Relaxed structures from a DFT study of one NH3 molecule in fluorosilicate glass (SiOF) with 7% F (modelled as Si36F8O68)

They can include metastable forms, forms that only their symmetry keeps from distorting, and reference structures, such as a clean host or a free molecule. Many lattices were held, and may come from another functional. Learned potentials proposed many of the starting structures, and made any amorphous part.

A cell of the film with one added NH3 (8 F, 3 H, 1 N, 68 O and 36 Si atoms), relaxed in r2SCAN+rVV10:
116
Lattice="11.5914 -0.0916 -0.1831 -0.0939 12.4355 0.1593 -0.1826 0.161 11.8605" pbc="T T T"
O 5.027 0.069 -0.021
O 5.366 3.209 -0.006
O 2.023 8.651 0.249
F 5.898 7.183 0.267
Si 0.834 7.545 0.264
O 10.668 0.775 0.354
Si 8.922 4.242 0.394
O 1.467 6.075 0.473
O 8.888 11.146 0.581
Si 10.431 11.603 0.599
Si 2.857 5.327 0.742
Si 7.425 10.528 0.742
O 7.811 3.232 0.99
O 7.526 8.975 1.19
Si 6.259 3 1.308
O 2.564 3.839 1.289
O 11.421 7.792 1.294
Si 5.513 0.071 1.528
O 9.493 5.141 1.602
Si 6.574 7.733 1.586
O 6.546 11.352 1.839
O 6.121 1.519 1.895
F 3.647 6.132 1.858
O 11.101 11.163 1.992
O 7.395 6.538 2.281
F 5.791 4.026 2.42
F 0.892 2.262 2.478
O 5.425 8.198 2.619
Si 2.154 3.191 2.702
O 4.17 12.279 2.691
Si 8.783 5.934 2.828
Si 11.228 7.689 2.899
O 3.383 2.291 3.225
O 9.756 7.136 3.251
Si 10.742 10.651 3.473
O 11.273 9.136 3.588
Si 3.695 0.79 3.724
O 1.774 4.346 3.74
O 0.766 6.8 3.701
O 9.149 10.843 3.754
O 8.55 4.981 4.118
Si 5.283 7.896 4.194
O 2.328 0.172 4.269
F 5.324 6.339 4.478
Si 0.93 5.441 4.56
O 11.08 4.749 4.741
O 3.886 8.455 4.748
O -0.094 11.578 4.809
O 6.822 11.734 4.766
O 4.806 0.825 4.905
O 6.531 8.586 4.954
H 6.406 4.088 5.116
Si 8.369 11.364 5.083
Si 9.582 4.427 5.257
O 9.432 2.831 5.373
O 2.034 10.176 5.439
Si 1.393 11.654 5.407
O 9.231 0.205 5.516
Si 5.537 12.021 5.706
H 5.611 2.867 5.828
Si 3.463 9.561 5.845
O 4.572 10.735 5.831
O 1.757 5.768 5.905
N 6.187 3.686 6.029
O 8.335 10.133 6.146
Si 9.623 1.542 6.318
Si 7.436 8.802 6.268
H 5.551 4.356 6.461
O 8.363 7.519 6.457
O 9.364 5.142 6.694
O 11.164 1.503 6.823
O 1.399 12.254 6.901
O 6.048 12.398 7.187
O 2.983 3.831 7.279
O 3.347 8.876 7.294
Si 2.171 5.224 7.354
Si 8.917 6.45 7.525
F 6.48 8.966 7.523
O 8.648 1.631 7.582
Si 0.722 0.779 7.794
O 4.352 1.646 7.843
O 3.048 6.36 8.094
F 0.851 4.952 8.202
Si 5.481 0.611 8.347
O 10.148 7.118 8.315
O 1.023 8.005 8.284
O 1.804 1.78 8.447
Si 3.173 2.619 8.35
Si 2.641 7.91 8.368
O 7.746 6.129 8.592
Si 8.064 2.03 9.004
Si 11.257 8.056 8.976
O 10.842 9.632 8.998
O -0.06 12.291 9.087
O 6.622 1.339 9.224
O 7.928 3.613 9.162
O 4.723 11.906 9.449
Si 7.336 5.014 9.674
O 3.611 3.26 9.765
O 5.725 4.93 9.806
O 3.11 8.34 9.847
Si 0.04 10.931 9.939
O 1.602 10.505 10.091
O 9.072 1.509 10.153
F 0.001 2.328 10.432
Si 4.533 4.241 10.655
O -0.116 7.704 10.705
Si 2.614 9.498 10.866
Si 4.959 11.424 10.968
Si 10.265 2.056 11.088
O 8.045 5.325 11.111
O 6.453 10.822 11.183
O 11.009 11.065 11.224
O 3.577 5.386 11.279
O 3.895 10.293 11.392
O 9.953 3.517 11.681

A cell of the film with one added NH3 (8 F, 3 H, 1 N, 68 O and 36 Si atoms), relaxed in r2SCAN+rVV10:
116
Lattice="11.5914 -0.0916 -0.1831 -0.0939 12.4355 0.1593 -0.1826 0.161 11.8605" pbc="T T T"
O 4.946 0.06 0.028
O 10.894 0.722 -0.016
O 2.038 8.567 0.237
Si 8.923 4.218 0.33
F 5.955 7.302 0.263
Si 0.854 7.457 0.252
O 1.523 5.985 0.418
H 1.103 2.568 0.467
Si 10.448 11.633 0.494
O 8.876 11.28 0.557
Si 2.976 5.388 0.76
Si 7.44 10.616 0.759
O 7.848 3.214 1.006
Si 6.279 3.013 1.23
O 7.586 9.067 1.227
O 11.47 7.654 1.311
O 2.783 3.939 1.446
O 9.452 5.191 1.508
Si 5.483 0.111 1.561
Si 6.622 7.823 1.6
F 3.693 6.35 1.787
O 6.064 1.575 1.892
O 6.548 11.424 1.861
O 11.072 11.307 1.951
F 5.735 4.123 2.224
O 7.404 6.603 2.295
F 1 2.464 2.515
O 5.47 8.29 2.63
Si 8.778 5.921 2.788
O 4.159 12.325 2.751
Si 2.303 3.321 2.853
Si 11.227 7.675 2.911
O 9.767 7.097 3.264
O 3.44 2.336 3.387
Si 10.73 10.706 3.405
O 11.244 9.179 3.457
O 9.141 10.878 3.721
Si 3.714 0.807 3.821
O 0.739 6.839 3.841
O 1.921 4.477 3.88
O 8.562 4.911 4.044
Si 5.287 7.903 4.183
O 2.331 0.202 4.348
F 5.318 6.337 4.395
O 11.079 4.599 4.639
Si 0.895 5.452 4.656
O 3.871 8.433 4.725
O -0.088 11.573 4.776
O 6.812 11.705 4.793
O 4.825 0.806 4.988
O 6.508 8.563 5.006
Si 8.371 11.357 5.07
Si 9.576 4.373 5.205
O 2.024 10.159 5.429
Si 1.378 11.638 5.426
O 9.213 0.198 5.518
O 9.336 2.808 5.49
Si 5.539 11.979 5.75
Si 3.451 9.532 5.831
O 4.562 10.7 5.83
O 1.528 5.753 6.105
O 8.366 10.117 6.119
Si 7.46 8.798 6.279
Si 9.595 1.491 6.394
O 8.415 7.533 6.441
O 9.402 5.16 6.607
O 11.165 1.435 6.8
O 1.358 12.178 6.948
O 6.027 12.319 7.247
O 2.9 3.776 7.265
O 3.349 8.835 7.276
Si 2.144 5.189 7.47
Si 8.948 6.433 7.482
F 6.548 8.97 7.565
O 8.673 1.457 7.705
Si 0.686 0.723 7.829
O 4.324 1.607 7.848
O 3.113 6.317 8.102
Si 3.142 2.576 8.337
O 10.19 7.042 8.3
O 1.072 7.92 8.313
Si 5.444 0.567 8.38
Si 2.691 7.866 8.373
O 1.778 1.718 8.512
F 0.964 4.917 8.512
O 7.761 6.101 8.524
O 10.878 9.559 8.945
O 7.851 3.571 8.958
Si 11.288 7.982 8.969
Si 8.036 1.973 9.089
O -0.071 12.251 9.16
O 6.562 1.314 9.252
F 10.817 2.454 9.301
O 4.651 11.893 9.496
Si 7.315 4.956 9.563
O 5.695 4.911 9.669
O 3.548 3.263 9.751
O 3.166 8.321 9.843
Si 0.033 10.843 9.948
O 1.605 10.45 10.106
O 8.872 1.608 10.401
Si 4.565 4.216 10.585
O -0.117 7.637 10.706
H 1.333 2.135 10.834
Si 10.4 2.171 10.864
Si 2.63 9.45 10.875
H 0.855 3.698 10.982
O 7.982 5.223 11.024
Si 4.919 11.421 11.015
O 6.428 10.863 11.218
O 10.961 10.857 11.228
N 0.691 2.753 11.335
O 3.669 5.363 11.293
O 3.881 10.264 11.439
O 9.998 3.57 11.627
O 5.28 3.305 11.71

A cell of the film with one added NH3 (8 F, 3 H, 1 N, 68 O and 36 Si atoms), relaxed in r2SCAN+rVV10:
116
Lattice="11.5914 -0.0916 -0.1831 -0.0939 12.4355 0.1593 -0.1826 0.161 11.8605" pbc="T T T"
O 5.044 0.05 0.004
O 10.632 0.831 0.243
Si 8.877 4.292 0.225
Si 0.855 7.487 0.27
O 1.995 8.645 0.257
O 1.558 6.048 0.445
F 5.704 7.454 0.526
O 8.845 11.217 0.523
Si 10.392 11.665 0.535
Si 2.964 5.33 0.723
O 7.8 3.24 0.825
Si 7.424 10.544 0.781
Si 6.273 2.982 1.223
O 2.689 3.842 1.278
O 11.445 7.707 1.302
O 7.598 9.013 1.297
O 9.459 5.161 1.462
Si 5.533 0.092 1.551
F 3.723 6.178 1.829
Si 6.603 7.836 1.779
O 6.174 1.529 1.894
O 11.044 11.242 1.941
O 6.554 11.364 1.879
F 5.81 4.063 2.283
O 7.39 6.539 2.28
F 0.917 2.446 2.561
Si 2.256 3.277 2.721
Si 8.797 5.895 2.74
O 4.184 12.31 2.703
Si 11.224 7.689 2.902
O 5.597 8.332 2.925
O 9.77 7.08 3.221
O 3.413 2.309 3.268
Si 10.684 10.697 3.408
O 11.188 9.172 3.505
Si 3.7 0.8 3.748
O 2.009 4.52 3.702
O 9.099 10.91 3.716
O 0.789 6.891 3.789
O 8.6 4.899 4
O 2.322 0.166 4.251
O 11.175 4.605 4.429
Si 5.289 7.873 4.435
Si 0.994 5.462 4.52
F 5.319 6.302 4.571
O -0.129 11.601 4.74
O 6.777 11.645 4.819
O 4.796 0.808 4.936
O 3.839 8.404 4.865
Si 9.709 4.343 5.052
Si 8.345 11.349 5.089
O 9.497 2.759 5.204
O 6.413 8.504 5.397
O 1.98 10.168 5.418
Si 1.348 11.654 5.359
O 9.153 0.186 5.588
Si 5.503 12.001 5.751
Si 3.396 9.57 5.891
O 4.506 10.739 5.889
O 1.621 5.71 5.981
O 8.435 10.089 6.109
Si 9.549 1.574 6.295
O 8.627 7.472 6.321
Si 7.643 8.729 6.396
O 9.639 5.082 6.493
O 1.297 12.243 6.849
O 11.05 1.497 6.899
O 6.033 12.396 7.218
O 2.929 3.8 7.325
O 8.475 1.914 7.435
Si 2.136 5.198 7.409
Si 9.05 6.304 7.367
O 3.273 8.933 7.365
Si 0.634 0.731 7.777
O 4.343 1.654 7.925
F 7.034 8.856 7.866
O 3.049 6.371 8.062
O 7.758 5.87 8.197
O 0.976 7.955 8.302
Si 5.499 0.63 8.388
O 1.75 1.696 8.411
Si 3.096 2.568 8.381
F 0.875 4.97 8.353
O 10.128 6.967 8.375
Si 2.588 7.896 8.386
Si 8.048 2.167 8.966
H 5.777 7.192 9.002
Si 11.211 7.959 9.005
O 10.758 9.53 9.027
O -0.131 12.2 9.042
O 6.663 1.355 9.229
O 7.895 3.697 9.319
O 4.765 11.902 9.479
O 5.611 4.612 9.596
Si 7.169 5.196 9.585
O 3.388 3.183 9.846
N 6.31 6.973 9.842
O 9.207 1.545 9.918
O 3.082 8.294 9.873
Si -0.031 10.859 9.916
H 6.977 7.737 9.96
O 1.533 10.433 10.052
F 0.105 2.378 10.431
Si 4.478 4.098 10.605
H 5.665 7.007 10.632
O -0.123 7.626 10.728
Si 2.566 9.481 10.861
Si 10.295 2.116 10.959
O 7.963 5.451 11.036
Si 4.944 11.404 10.996
O 6.401 10.721 11.244
O 10.963 11.051 11.2
O 3.708 5.377 11.27
O 3.825 10.312 11.373
O 9.923 3.579 11.513
O 5.135 3.237 11.802

A cell of the film with one added NH3 (8 F, 3 H, 1 N, 68 O and 36 Si atoms), relaxed in r2SCAN+rVV10:
116
Lattice="11.5914 -0.0916 -0.1831 -0.0939 12.4355 0.1593 -0.1826 0.161 11.8605" pbc="T T T"
O 5.076 0.035 -0.029
N 2.022 0.471 -0.017
O 5.37 3.186 -0.04
H 3.028 0.397 0.111
Si 0.826 7.537 0.246
O 2.044 8.612 0.248
O 10.687 0.733 0.256
F 5.904 7.168 0.277
Si 8.907 4.248 0.424
O 1.425 6.05 0.449
O 8.911 11.123 0.602
Si 10.46 11.561 0.563
Si 2.812 5.302 0.735
Si 7.451 10.502 0.756
H 1.61 0.624 0.902
O 7.77 3.305 1.066
O 7.536 8.952 1.216
Si 6.217 3.011 1.313
O 2.509 3.809 1.268
O 11.417 7.795 1.278
Si 5.548 0.058 1.528
O 9.522 5.162 1.599
Si 6.574 7.713 1.6
O 6.577 11.341 1.848
O 6.13 1.517 1.88
F 3.588 6.105 1.862
O 11.134 11.196 1.98
O 7.395 6.514 2.29
F 5.655 4.016 2.395
F 0.852 2.243 2.501
O 5.42 8.176 2.626
Si 2.127 3.169 2.694
O 4.187 12.27 2.67
Si 8.799 5.941 2.83
Si 11.231 7.7 2.883
O 3.355 2.263 3.201
O 9.755 7.16 3.245
Si 10.759 10.67 3.455
O 11.287 9.152 3.562
Si 3.703 0.773 3.711
O 1.757 4.333 3.723
O 0.762 6.801 3.686
O 9.165 10.869 3.735
O 8.593 4.984 4.118
Si 5.26 7.886 4.203
O 2.347 0.127 4.254
F 5.282 6.332 4.494
Si 0.956 5.453 4.555
O 3.864 8.472 4.737
O 11.117 4.77 4.804
O -0.086 11.585 4.806
O 6.829 11.735 4.76
O 4.814 0.822 4.885
O 6.51 8.572 4.966
Si 8.378 11.366 5.069
Si 9.61 4.437 5.265
O 9.437 2.839 5.377
Si 1.393 11.659 5.423
O 9.23 0.206 5.525
O 2.018 10.176 5.513
Si 5.538 12.021 5.694
O 4.568 10.738 5.82
O 1.83 5.788 5.867
Si 3.463 9.56 5.861
O 8.347 10.122 6.115
Si 9.598 1.547 6.329
Si 7.436 8.803 6.262
O 8.36 7.518 6.459
O 9.323 5.126 6.704
O 11.111 1.509 6.899
O 1.38 12.313 6.893
O 3.009 3.813 7.236
O 6.044 12.386 7.182
Si 2.223 5.22 7.316
O 3.394 8.858 7.305
O 8.555 1.672 7.542
Si 8.925 6.458 7.529
F 6.501 8.992 7.529
Si 0.708 0.796 7.825
O 4.308 1.585 7.838
F 0.885 4.951 8.14
O 3.098 6.336 8.086
Si 5.453 0.572 8.341
Si 3.172 2.616 8.324
O 10.184 7.113 8.28
O 1.07 7.967 8.28
Si 2.688 7.883 8.374
O 1.78 1.818 8.464
O 7.767 6.153 8.617
Si 11.291 8.056 8.944
O 10.89 9.633 8.93
Si 8.002 2.04 8.988
O 7.856 3.625 9.131
O -0.028 12.289 9.127
O 6.567 1.343 9.217
O 4.738 11.85 9.45
O 3.632 3.269 9.729
Si 7.325 5.039 9.686
O 5.716 4.985 9.829
O 3.154 8.304 9.857
Si 0.077 10.904 9.94
O 9.012 1.512 10.126
O 1.626 10.438 10.065
F -0.097 2.415 10.338
Si 4.529 4.248 10.646
O -0.115 7.72 10.684
Si 2.638 9.463 10.869
Si 10.216 2.047 11.049
Si 4.988 11.374 10.968
O 8.055 5.314 11.116
O 6.483 10.782 11.192
O 10.971 10.942 11.202
H 1.675 1.484 11.308
O 3.55 5.362 11.285
O 3.916 10.26 11.408
O 9.9 3.469 11.721

A cell of the film with one added NH3 (8 F, 3 H, 1 N, 68 O and 36 Si atoms), relaxed in r2SCAN+rVV10:
116
Lattice="11.5914 -0.0916 -0.1831 -0.0939 12.4355 0.1593 -0.1826 0.161 11.8605" pbc="T T T"
O 5.378 3.311 0.217
F 5.801 7.015 0.344
Si 0.892 7.632 0.321
O 2.026 8.794 0.29
Si 8.958 4.248 0.416
O 10.427 0.73 0.527
O 1.573 6.189 0.488
O 8.95 10.876 0.51
Si 10.405 11.549 0.622
Si 2.83 5.225 0.659
Si 7.439 10.383 0.664
O 7.858 3.291 1.1
O 2.315 3.758 1.084
O 7.432 8.84 1.146
Si 5.628 0.034 1.433
O 11.503 7.826 1.382
Si 6.328 2.983 1.465
O 9.55 5.215 1.561
Si 6.504 7.616 1.627
O 6.62 11.276 1.746
F 3.754 5.8 1.818
O 6.267 1.441 1.885
O 11.113 11.076 1.985
O 7.382 6.462 2.322
F 0.743 2.243 2.498
O 4.244 12.21 2.522
Si 2.057 3.125 2.553
F 5.896 3.866 2.699
O 5.381 8.09 2.687
O 3.339 2.169 2.8
Si 8.82 5.94 2.82
Si 11.249 7.704 2.974
O 9.753 7.172 3.247
Si 3.648 0.737 3.487
O 1.778 4.396 3.51
Si 10.732 10.647 3.49
O 11.266 9.141 3.685
O 9.135 10.854 3.733
O 0.752 6.81 3.829
O 8.67 4.973 4.105
O 2.237 12.405 4.136
Si 5.263 7.845 4.276
Si 1.01 5.376 4.53
F 5.297 6.297 4.599
O 4.711 0.84 4.723
O 6.788 11.789 4.654
O 11.197 4.636 4.809
O 3.879 8.425 4.849
O -0.117 11.615 4.808
O 6.525 8.558 4.99
Si 8.323 11.415 5.025
N 2.323 2.458 5.332
Si 9.66 4.46 5.286
Si 1.414 11.661 5.293
O 9.192 0.267 5.434
H 2.892 3.295 5.413
O 1.999 10.164 5.434
O 9.365 2.893 5.499
Si 5.482 12.089 5.567
H 1.395 2.669 5.696
O 1.952 5.557 5.834
O 4.55 10.783 5.754
H 2.751 1.769 5.944
Si 3.446 9.609 5.86
O 8.261 10.222 6.127
Si 9.645 1.534 6.311
Si 7.407 8.869 6.302
O 8.38 7.635 6.565
O 11.218 1.511 6.709
O 9.421 5.263 6.673
O 1.52 12.375 6.75
O 6.11 0.072 6.875
Si 2.235 5.292 7.394
O 3.319 9.057 7.367
F 6.431 9.054 7.539
O 8.767 1.5 7.649
O 3.101 3.967 7.648
Si 8.922 6.508 7.575
Si 0.777 0.792 7.696
O 4.303 1.631 7.818
O 3.037 6.528 8.027
F 0.833 5.101 8.126
Si 5.479 0.616 8.253
O 0.985 8.103 8.325
O 10.124 7.141 8.437
Si 2.607 8.041 8.391
O 1.785 1.807 8.455
Si 3.197 2.594 8.496
O 7.72 6.092 8.582
O -0.037 12.257 8.917
Si 8.09 1.986 9.004
O 7.985 3.585 9.039
O 6.614 1.354 9.13
Si 11.237 8.108 9.056
O 10.793 9.675 9.088
O 4.804 11.858 9.344
Si 7.357 4.94 9.649
O 5.758 4.76 9.838
O 3.079 8.395 9.89
Si 0.05 10.999 9.914
O 3.731 2.972 9.973
O 1.609 10.572 10.067
O 8.984 1.499 10.25
F -0.04 2.081 10.595
Si 4.57 4.126 10.743
O -0.092 7.771 10.78
Si 2.615 9.59 10.881
Si 5.046 11.419 10.878
O 8.081 5.248 11.075
O 6.495 10.713 11.091
Si 10.187 1.981 11.212
O 3.519 5.284 11.167
O 11.077 11.276 11.19
O 3.909 10.387 11.367
O 5.046 0.266 11.716
O 9.977 3.486 11.728

A cell of the film with one added NH3 (8 F, 3 H, 1 N, 68 O and 36 Si atoms), relaxed in r2SCAN+rVV10:
116
Lattice="11.5914 -0.0916 -0.1831 -0.0939 12.4355 0.1593 -0.1826 0.161 11.8605" pbc="T T T"
O 10.143 3.317 -0.101
O 5.045 0.09 -0.001
O 5.315 3.362 0.249
Si 0.762 7.651 0.235
O 1.446 6.198 0.289
O 1.91 8.797 0.267
Si 8.95 4.256 0.435
F 5.817 7.001 0.352
O 10.434 0.717 0.528
Si 2.748 5.327 0.568
O 8.848 10.953 0.603
Si 10.343 11.535 0.63
Si 7.342 10.441 0.76
O 2.266 3.845 0.973
O 7.81 3.322 1.075
O 7.378 8.882 1.197
O 11.394 7.771 1.325
Si 6.29 3.004 1.472
Si 5.505 0.067 1.571
O 9.536 5.199 1.603
Si 6.484 7.625 1.644
F 3.539 5.954 1.795
O 6.252 1.467 1.882
O 6.497 11.291 1.853
O 11.095 11.03 1.959
F 0.758 2.181 2.265
O 7.379 6.487 2.345
Si 2.03 3.117 2.381
O 3.327 2.232 2.712
F 5.878 3.891 2.716
O 5.326 8.053 2.684
O 4.192 12.346 2.744
Si 8.799 5.935 2.853
Si 11.242 7.651 2.932
O 9.754 7.147 3.297
O 1.687 4.218 3.518
Si 10.774 10.59 3.474
O 11.342 9.087 3.64
Si 3.643 0.97 3.74
O 0.757 6.71 3.701
O 9.184 10.777 3.77
O 2.328 0.096 4.112
O 8.618 4.957 4.126
Si 5.248 7.859 4.281
Si 0.972 5.305 4.473
F 5.309 6.32 4.652
O 4.923 0.864 4.79
O 11.15 4.634 4.794
O -0.087 11.574 4.783
O 6.886 11.704 4.775
O 3.873 8.438 4.87
O 6.518 8.611 4.943
Si 8.421 11.324 5.097
N 3.015 2.285 5.218
H 2.021 2.511 5.238
H 3.527 3.169 5.202
Si 9.623 4.405 5.275
Si 1.416 11.681 5.338
O 9.357 2.823 5.418
O 9.294 0.17 5.523
O 2.024 10.197 5.468
Si 5.568 12.055 5.64
O 1.942 5.505 5.755
O 4.573 10.79 5.794
Si 3.465 9.626 5.887
H 3.267 1.822 6.089
O 8.373 10.095 6.166
Si 9.651 1.519 6.318
Si 7.421 8.799 6.264
O 8.291 7.473 6.443
O 9.39 5.148 6.698
O 11.214 1.586 6.76
O 1.464 12.388 6.802
O 6.033 12.437 7.149
Si 2.205 5.269 7.325
O 3.322 9.05 7.386
Si 8.89 6.447 7.523
F 6.462 8.983 7.515
O 8.711 1.55 7.614
O 3.079 3.941 7.567
Si 0.756 0.837 7.74
O 4.356 1.676 7.869
F 0.8 5.063 8.045
O 2.976 6.514 7.98
Si 5.494 0.613 8.335
O 10.084 7.185 8.308
O 0.942 8.115 8.268
Si 2.561 8.03 8.369
O 1.812 1.826 8.466
Si 3.212 2.629 8.512
O 7.728 6.079 8.588
Si 8.113 1.985 9.023
Si 11.171 8.162 8.955
O 10.747 9.735 8.952
O -0.081 12.343 8.982
O 7.98 3.579 9.11
O 6.651 1.329 9.208
O 4.727 11.932 9.451
Si 7.375 4.955 9.683
O 5.776 4.802 9.877
O 2.982 8.374 9.887
Si -0.029 11.017 9.893
O 3.705 3.076 9.973
O 1.527 10.578 10.057
O 9.099 1.493 10.194
O 11.359 7.774 10.519
F 0.049 2.131 10.696
Si 4.564 4.202 10.766
Si 2.525 9.585 10.867
Si 4.935 11.453 10.98
O 8.117 5.292 11.092
Si 10.232 1.986 11.231
O 3.538 5.395 11.152
O 6.399 10.78 11.189
O 10.936 11.203 11.165
O 3.819 10.36 11.375

A cell of the film with one added NH3 (8 F, 3 H, 1 N, 68 O and 36 Si atoms), relaxed in r2SCAN+rVV10:
116
Lattice="11.8931 -0.1358 -0.2051 -0.1372 11.8298 0.1637 -0.206 0.1629 12.0272" pbc="T T T"
O 5.841 3.294 0.025
O 11.307 3.581 -0.015
F 10.159 0.427 0.214
Si 0.829 3.098 0.572
O 0.669 1.505 0.803
O 7.127 8.03 0.844
F 3.136 11.736 0.82
N 9.642 4.754 1.347
O 6.148 5.609 1.263
O 2.383 7.123 1.321
Si 5.597 4.083 1.406
H 8.748 5.207 1.53
H 10.378 5.429 1.564
O 4.03 4.085 1.815
O 1.364 3.849 1.889
Si 6.543 7.018 1.947
H 9.727 3.981 2.01
Si 3.31 11.427 2.352
O 4.254 10.122 2.486
O 6.454 3.363 2.578
O 5.237 7.665 2.627
Si 2.697 4.116 2.747
O 4.115 0.891 2.893
F 9.913 2.172 2.874
Si 2.061 7.014 2.894
O 1.882 11.104 3.007
O 7.694 6.748 3.066
O 0.47 7.23 3.124
O 11.666 0.363 3.163
O 2.544 5.57 3.437
Si 4.365 8.783 3.386
O 11.64 9.588 3.47
O 2.896 8.169 3.675
O 2.744 2.954 3.868
Si 11.546 8.051 3.944
Si 0.572 11.079 3.934
Si 10.553 1.198 3.956
O 10.002 7.593 3.97
Si 6.541 3.026 4.146
Si 3.806 1.787 4.217
O 7.613 1.868 4.4
Si 8.455 7.383 4.357
O 9.464 0.165 4.577
O 5.137 2.517 4.727
O 7.742 8.775 4.736
O 5.086 9.147 4.786
O 6.782 11.167 4.91
O 6.982 4.344 4.952
Si 7.976 0.494 5.136
O 11.167 2.109 5.111
Si 6.519 9.635 5.326
O 3.272 0.829 5.375
O 0.954 11.232 5.505
F 9.488 4.118 5.616
O 0.392 8.05 5.569
O 8.341 6.415 5.65
Si 8.126 4.85 5.96
Si 2.026 0.351 6.28
O 0.534 4.164 6.571
O 7.946 0.671 6.734
Si 0.005 2.635 6.697
O 1.27 1.645 6.854
F 6.483 9.496 6.9
Si 0.261 8.104 7.167
O 10.764 8.747 7.295
O 7.769 4.469 7.473
O 2.706 5.448 7.461
Si 1.103 5.187 7.674
O 0.282 6.576 7.678
O 2.482 11.336 7.661
O 10.927 2.356 7.76
F 11.305 11.216 7.793
O 1.491 8.885 7.859
O 5.248 4.774 8.063
Si 8.223 0.048 8.196
O 8.887 10.463 8.18
Si 10.411 9.975 8.276
Si 3.915 5.539 8.546
F 9.338 6.88 8.633
Si 2.3 10.074 8.619
Si 6.724 4.573 8.704
O 4.314 7.07 8.81
O 3.769 9.566 9.023
O 9.073 1.089 9.066
O 0.924 4.5 9.135
Si 10.319 2.116 9.235
O 6.709 11.627 9.164
O 6.714 3.254 9.632
O 7.16 5.855 9.605
O 10.845 9.625 9.787
O 9.831 3.481 9.91
O 3.387 4.895 9.948
Si 4.237 8.28 9.867
Si 8.544 6.621 9.978
O 1.489 10.471 9.959
O 11.379 1.299 10.183
Si 1.851 4.732 10.44
O 8.224 8.068 10.617
O 5.656 8.507 10.554
Si 6.377 11.623 10.749
Si 0.281 9.972 10.902
F 4.831 11.339 10.918
O 9.435 5.741 10.972
O 3.167 7.968 11.037
Si 6.868 2.817 11.194
O 1.343 6.081 11.181
O 6.817 1.205 11.284
O 1.722 3.483 11.43
Si 7 8.801 11.376
Si 9.624 4.177 11.457
O 7.197 10.408 11.456
O 0.659 8.585 11.632
Si 11.429 0.629 11.656
O 8.236 3.367 11.834
Si 1.834 7.488 11.791
O -0.035 11.091 12.016

A cell of the film with one added NH3 (8 F, 3 H, 1 N, 68 O and 36 Si atoms), relaxed in r2SCAN+rVV10:
116
Lattice="11.8931 -0.1358 -0.2051 -0.1372 11.8298 0.1637 -0.206 0.1629 12.0272" pbc="T T T"
F 10.135 0.249 0.049
O 5.809 3.352 -0.034
O 11.009 3.824 0.221
N 9.203 9.112 0.435
Si 0.564 3.295 0.692
O 7 7.927 0.805
H 9.625 8.269 0.826
F 3.253 11.716 0.805
O 0.408 1.694 0.854
H 9.106 9.801 1.181
Si 5.499 4.037 1.392
O 6.004 5.566 1.355
O 2.349 7.075 1.383
O 3.911 3.98 1.742
O 1.223 3.953 1.994
Si 6.513 6.961 1.968
Si 3.382 11.419 2.345
O 6.341 3.239 2.52
O 4.28 10.092 2.534
O 5.278 7.646 2.746
Si 2.641 4.083 2.755
O 4.197 0.88 2.88
F 9.927 2.199 2.87
O 1.917 11.165 2.945
O 7.73 6.705 3.022
Si 2.092 6.972 2.97
O 11.64 0.322 3.069
O 0.515 7.158 3.281
O 11.71 9.564 3.315
O 2.629 5.53 3.481
Si 4.386 8.767 3.459
O 2.914 8.151 3.729
O 2.692 2.868 3.825
Si 0.591 11.076 3.842
Si 10.596 1.21 3.905
O 10.001 7.666 3.919
Si 11.555 8.085 3.948
Si 6.509 2.977 4.093
Si 3.816 1.762 4.195
Si 8.479 7.317 4.319
O 7.55 1.795 4.362
O 9.511 0.2 4.569
O 5.098 2.557 4.74
O 7.027 4.308 4.828
O 7.709 8.654 4.778
O 5.075 9.16 4.87
O 6.869 11.088 4.907
O 11.322 2.077 5.034
Si 8.008 0.464 5.116
O 3.314 0.756 5.328
Si 6.543 9.582 5.371
O 0.947 11.222 5.42
O 8.471 6.301 5.581
O 0.291 8.287 5.625
F 9.47 3.926 5.669
Si 8.142 4.759 5.893
Si 2.071 0.258 6.221
Si 0.127 2.575 6.639
O 0.674 4.097 6.563
O 7.995 0.643 6.715
O 1.353 1.549 6.858
F 6.542 9.485 6.949
Si 0.217 8.113 7.215
O 7.666 4.426 7.386
O 0.191 6.533 7.501
O 10.752 8.714 7.519
O 2.533 11.167 7.541
O 2.678 5.565 7.551
O 11.005 2.299 7.675
Si 1.089 5.208 7.652
F 11.325 11.206 7.823
O 1.49 8.772 7.959
O 5.149 4.721 8.084
Si 8.227 0.075 8.203
O 8.908 10.491 8.309
Si 10.433 10.01 8.409
Si 6.656 4.548 8.638
F 9.384 6.649 8.617
Si 2.366 9.985 8.603
Si 3.874 5.527 8.656
O 9.088 1.149 9.036
O 3.816 9.475 9.039
Si 10.394 2.085 9.134
O 0.816 4.602 9.134
O 4.369 6.99 9.057
O 6.693 11.714 9.137
O 7.102 5.833 9.519
O 6.727 3.244 9.588
O 9.965 3.502 9.784
Si 8.474 6.59 9.912
O 10.905 9.784 9.944
O 1.575 10.527 9.912
O 3.284 4.787 9.99
Si 4.38 8.301 10.004
O 11.418 1.321 10.148
Si 1.73 4.831 10.45
O 8.223 8.071 10.433
O 5.813 8.623 10.575
Si 6.3 11.682 10.709
F 4.742 11.445 10.794
Si 0.432 10.099 10.949
O 9.272 5.722 11.027
O 1.377 6.277 11.087
Si 6.828 2.851 11.163
Si 9.568 4.142 11.222
O 3.322 8.073 11.228
O 6.757 1.251 11.277
O 1.386 3.674 11.493
Si 7.217 8.883 11.469
O 7.123 10.528 11.465
Si 11.435 0.691 11.638
O 0.794 8.735 11.721
O 8.237 3.398 11.77
H 9.653 9.66 11.783
Si 1.929 7.584 11.856
O 0.182 11.252 12.052
